Relaxed structures from a DFT study of SF6 adsorbed on Ru(0001), with a full layer of H in fcc hollows

They can include metastable forms and reference structures, such as a clean host or a free molecule. Learned potentials proposed many of the starting structures, and made any amorphous part.

A slab (F6H16Ru64S), relaxed in r2SCAN+rVV10 with the first 32 atoms held:
87
Lattice="10.788 0 0 -5.394 9.3427 0 0 0 28" pbc="T T F"
Ru 0 1.557 5
Ru 2.697 1.557 5
Ru 5.394 1.557 5
Ru 8.091 1.557 5
Ru -1.349 3.893 5
Ru 1.349 3.893 5
Ru 4.045 3.893 5
Ru 6.743 3.893 5
Ru -2.697 6.229 5
Ru 0 6.229 5
Ru 2.697 6.229 5
Ru 5.394 6.229 5
Ru -4.045 8.564 5
Ru -1.349 8.564 5
Ru 1.349 8.564 5
Ru 4.045 8.564 5
Ru 1.349 0.779 7.126
Ru 4.045 0.779 7.126
Ru 6.743 0.779 7.126
Ru 9.44 0.779 7.126
Ru 0 3.114 7.126
Ru 2.697 3.114 7.126
Ru 5.394 3.114 7.126
Ru 8.091 3.114 7.126
Ru -1.349 5.45 7.126
Ru 1.349 5.45 7.126
Ru 4.045 5.45 7.126
Ru 6.743 5.45 7.126
Ru -2.697 7.786 7.126
Ru 0 7.786 7.126
Ru 2.697 7.786 7.126
Ru 5.394 7.786 7.126
Ru 0.005 1.554 9.232
Ru 2.702 1.555 9.232
Ru 5.399 1.555 9.232
Ru 8.096 1.554 9.232
Ru -1.344 3.89 9.232
Ru 1.354 3.89 9.232
Ru 4.051 3.89 9.232
Ru 6.747 3.89 9.232
Ru -2.692 6.226 9.232
Ru 0.005 6.226 9.233
Ru 2.702 6.226 9.232
Ru 5.399 6.225 9.232
Ru -4.04 8.561 9.232
Ru -1.343 8.562 9.233
Ru 1.354 8.562 9.233
Ru 4.051 8.561 9.232
Ru 1.357 0.774 11.335
Ru 4.053 0.774 11.338
Ru 6.751 0.774 11.338
Ru 9.447 0.774 11.335
Ru 0.007 3.111 11.335
Ru 2.705 3.11 11.337
Ru 5.402 3.11 11.337
Ru 8.099 3.11 11.337
Ru -1.341 5.445 11.338
Ru 1.356 5.445 11.338
Ru 4.053 5.446 11.337
Ru 6.75 5.446 11.337
Ru -2.69 7.782 11.338
Ru 0.008 7.781 11.337
Ru 2.705 7.782 11.338
Ru 5.402 7.781 11.337
H -1.342 2.332 12.366
H 1.363 2.333 12.365
H 4.054 2.33 12.374
H 6.754 2.33 12.374
H -2.686 4.665 12.374
H 0.01 4.668 12.373
H 2.706 4.665 12.374
H 5.404 4.666 12.373
H -4.036 7.003 12.374
H -1.339 7.001 12.373
H 1.359 7.001 12.373
H 4.056 7.002 12.374
H -5.385 9.332 12.365
H -2.684 9.335 12.373
H 0.01 9.338 12.373
H 2.705 9.336 12.373
F 1.14 0.901 14.882
F 9.7 0.93 14.908
F 0.051 2.845 14.892
S 0.045 1.56 15.804
F 0.039 0.277 16.713
F -1.048 2.219 16.723
F 1.178 2.19 16.696

A slab (F6H16Ru64S), relaxed in r2SCAN+rVV10 with the first 32 atoms held:
87
Lattice="10.788 0 0 -5.394 9.3427 0 0 0 28" pbc="T T F"
Ru 0 1.557 5
Ru 2.697 1.557 5
Ru 5.394 1.557 5
Ru 8.091 1.557 5
Ru -1.349 3.893 5
Ru 1.349 3.893 5
Ru 4.045 3.893 5
Ru 6.743 3.893 5
Ru -2.697 6.229 5
Ru 0 6.229 5
Ru 2.697 6.229 5
Ru 5.394 6.229 5
Ru -4.045 8.564 5
Ru -1.349 8.564 5
Ru 1.349 8.564 5
Ru 4.045 8.564 5
Ru 1.349 0.779 7.126
Ru 4.045 0.779 7.126
Ru 6.743 0.779 7.126
Ru 9.44 0.779 7.126
Ru 0 3.114 7.126
Ru 2.697 3.114 7.126
Ru 5.394 3.114 7.126
Ru 8.091 3.114 7.126
Ru -1.349 5.45 7.126
Ru 1.349 5.45 7.126
Ru 4.045 5.45 7.126
Ru 6.743 5.45 7.126
Ru -2.697 7.786 7.126
Ru 0 7.786 7.126
Ru 2.697 7.786 7.126
Ru 5.394 7.786 7.126
Ru 0.005 1.555 9.232
Ru 2.702 1.554 9.233
Ru 5.399 1.555 9.232
Ru 8.096 1.554 9.233
Ru -1.343 3.89 9.232
Ru 1.353 3.89 9.232
Ru 4.051 3.89 9.231
Ru 6.747 3.89 9.232
Ru -2.692 6.226 9.233
Ru 0.005 6.226 9.232
Ru 2.702 6.226 9.232
Ru 5.399 6.225 9.232
Ru -4.04 8.562 9.231
Ru -1.343 8.562 9.233
Ru 1.353 8.562 9.231
Ru 4.051 8.562 9.232
Ru 1.356 0.774 11.338
Ru 4.053 0.774 11.338
Ru 6.75 0.774 11.337
Ru 9.447 0.774 11.338
Ru 0.007 3.11 11.337
Ru 2.705 3.11 11.337
Ru 5.401 3.111 11.337
Ru 8.099 3.11 11.337
Ru -1.341 5.446 11.337
Ru 1.356 5.446 11.338
Ru 4.054 5.444 11.334
Ru 6.75 5.446 11.338
Ru -2.69 7.782 11.337
Ru 0.009 7.782 11.338
Ru 2.703 7.782 11.334
Ru 5.403 7.783 11.335
H 8.102 -0.001 12.37
H -1.338 2.329 12.374
H 1.36 2.33 12.372
H 4.056 2.331 12.374
H 6.752 2.329 12.372
H -2.687 4.666 12.374
H 0.011 4.666 12.374
H 2.703 4.664 12.37
H 5.406 4.667 12.375
H -4.033 6.999 12.372
H -1.338 7.002 12.372
H 1.358 6.999 12.374
H 4.056 7.002 12.354
H -5.386 9.337 12.375
H -2.687 9.337 12.374
H 0.011 9.337 12.374
F 3.576 5.774 14.89
F 5.225 7.271 14.928
F 3.104 7.951 14.887
S 3.95 6.996 15.812
F 4.795 6.041 16.733
F 2.676 6.72 16.692
F 4.324 8.217 16.731

A slab (F6H16Ru64S), relaxed in rev-vdW-DF2 with the first 32 atoms held:
87
Lattice="10.8452 0 0 -5.4226 9.3922 0 0 0 28.1484" pbc="T T F"
Ru 0 1.565 5.027
Ru 2.711 1.565 5.027
Ru 5.423 1.565 5.027
Ru 8.134 1.565 5.027
Ru -1.356 3.914 5.027
Ru 1.356 3.914 5.027
Ru 4.066 3.914 5.027
Ru 6.779 3.914 5.027
Ru -2.711 6.262 5.027
Ru 0 6.262 5.027
Ru 2.711 6.262 5.027
Ru 5.423 6.262 5.027
Ru -4.066 8.609 5.027
Ru -1.356 8.609 5.027
Ru 1.356 8.609 5.027
Ru 4.066 8.609 5.027
Ru 1.356 0.783 7.164
Ru 4.066 0.783 7.164
Ru 6.779 0.783 7.164
Ru 9.49 0.783 7.164
Ru 0 3.131 7.164
Ru 2.711 3.131 7.164
Ru 5.423 3.131 7.164
Ru 8.134 3.131 7.164
Ru -1.356 5.479 7.164
Ru 1.356 5.479 7.164
Ru 4.066 5.479 7.164
Ru 6.779 5.479 7.164
Ru -2.711 7.827 7.164
Ru 0 7.827 7.164
Ru 2.711 7.827 7.164
Ru 5.423 7.827 7.164
Ru 0.005 1.563 9.28
Ru 2.717 1.563 9.281
Ru 5.428 1.563 9.281
Ru 8.139 1.563 9.28
Ru -1.351 3.911 9.28
Ru 1.361 3.911 9.28
Ru 4.072 3.911 9.28
Ru 6.783 3.911 9.281
Ru -2.706 6.259 9.281
Ru 0.005 6.259 9.281
Ru 2.716 6.259 9.281
Ru 5.428 6.258 9.28
Ru -4.062 8.607 9.28
Ru -1.351 8.607 9.281
Ru 1.361 8.607 9.281
Ru 4.072 8.607 9.28
Ru 1.363 0.779 11.393
Ru 4.073 0.779 11.396
Ru 6.785 0.779 11.396
Ru 9.496 0.779 11.393
Ru 0.007 3.128 11.393
Ru 2.718 3.127 11.396
Ru 5.429 3.127 11.396
Ru 8.141 3.127 11.396
Ru -1.349 5.475 11.396
Ru 1.362 5.475 11.396
Ru 4.074 5.475 11.396
Ru 6.785 5.475 11.396
Ru -2.705 7.823 11.396
Ru 0.007 7.823 11.396
Ru 2.718 7.823 11.396
Ru 5.43 7.823 11.396
H -1.348 2.344 12.435
H 1.367 2.344 12.434
H 4.075 2.343 12.441
H 6.789 2.343 12.441
H -2.702 4.69 12.441
H 0.009 4.692 12.441
H 2.72 4.69 12.441
H 5.432 4.691 12.441
H -4.058 7.04 12.441
H -1.347 7.039 12.44
H 1.365 7.039 12.44
H 4.077 7.04 12.441
H -5.413 9.385 12.435
H -2.701 9.387 12.441
H 0.009 9.388 12.441
H 2.72 9.387 12.441
F 1.161 0.913 15.072
F 9.752 0.913 15.077
F 0.034 2.865 15.073
S 0.036 1.564 15.995
F 0.039 0.264 16.914
F -1.088 2.215 16.916
F 1.165 2.215 16.91

A slab (F6H16Ru64S), relaxed in vdW-DF2 with the first 32 atoms held:
87
Lattice="11.1785 0 0 -5.5893 9.6809 0 0 0 29.0136" pbc="T T F"
Ru 0 1.613 5.181
Ru 2.795 1.613 5.181
Ru 5.589 1.613 5.181
Ru 8.384 1.613 5.181
Ru -1.398 4.034 5.181
Ru 1.398 4.034 5.181
Ru 4.191 4.034 5.181
Ru 6.987 4.034 5.181
Ru -2.795 6.455 5.181
Ru 0 6.455 5.181
Ru 2.795 6.455 5.181
Ru 5.589 6.455 5.181
Ru -4.191 8.874 5.181
Ru -1.398 8.874 5.181
Ru 1.398 8.874 5.181
Ru 4.191 8.874 5.181
Ru 1.398 0.807 7.384
Ru 4.191 0.807 7.384
Ru 6.987 0.807 7.384
Ru 9.782 0.807 7.384
Ru 0 3.227 7.384
Ru 2.795 3.227 7.384
Ru 5.589 3.227 7.384
Ru 8.384 3.227 7.384
Ru -1.398 5.647 7.384
Ru 1.398 5.647 7.384
Ru 4.191 5.647 7.384
Ru 6.987 5.647 7.384
Ru -2.795 8.068 7.384
Ru 0 8.068 7.384
Ru 2.795 8.068 7.384
Ru 5.589 8.068 7.384
Ru 0.006 1.61 9.566
Ru 2.8 1.61 9.566
Ru 5.595 1.61 9.566
Ru 8.389 1.61 9.566
Ru -1.392 4.031 9.566
Ru 1.403 4.031 9.566
Ru 4.198 4.031 9.566
Ru 6.992 4.031 9.566
Ru -2.789 6.451 9.566
Ru 0.006 6.451 9.566
Ru 2.8 6.451 9.566
Ru 5.595 6.45 9.566
Ru -4.186 8.871 9.566
Ru -1.392 8.871 9.566
Ru 1.403 8.871 9.566
Ru 4.197 8.871 9.566
Ru 1.405 0.802 11.744
Ru 4.198 0.803 11.748
Ru 6.993 0.803 11.747
Ru 9.786 0.802 11.744
Ru 0.006 3.225 11.744
Ru 2.801 3.224 11.746
Ru 5.595 3.224 11.747
Ru 8.39 3.224 11.747
Ru -1.391 5.643 11.747
Ru 1.403 5.643 11.747
Ru 4.198 5.643 11.747
Ru 6.993 5.644 11.747
Ru -2.789 8.064 11.747
Ru 0.006 8.064 11.746
Ru 2.801 8.064 11.747
Ru 5.596 8.063 11.746
H -1.394 2.418 12.761
H 1.406 2.419 12.759
H 4.197 2.417 12.77
H 6.993 2.417 12.769
H -2.788 4.836 12.77
H 0.006 4.839 12.77
H 2.8 4.836 12.77
H 5.595 4.837 12.769
H -4.186 7.258 12.77
H -1.392 7.257 12.768
H 1.404 7.257 12.769
H 4.199 7.258 12.769
H -5.584 9.674 12.76
H -2.786 9.676 12.77
H 0.006 9.678 12.768
H 2.799 9.676 12.77
F 1.229 0.955 15.391
F 10.109 0.962 15.4
F 0.086 2.949 15.394
S 0.086 1.623 16.337
F 0.085 0.297 17.273
F -1.057 2.291 17.275
F 1.24 2.283 17.267
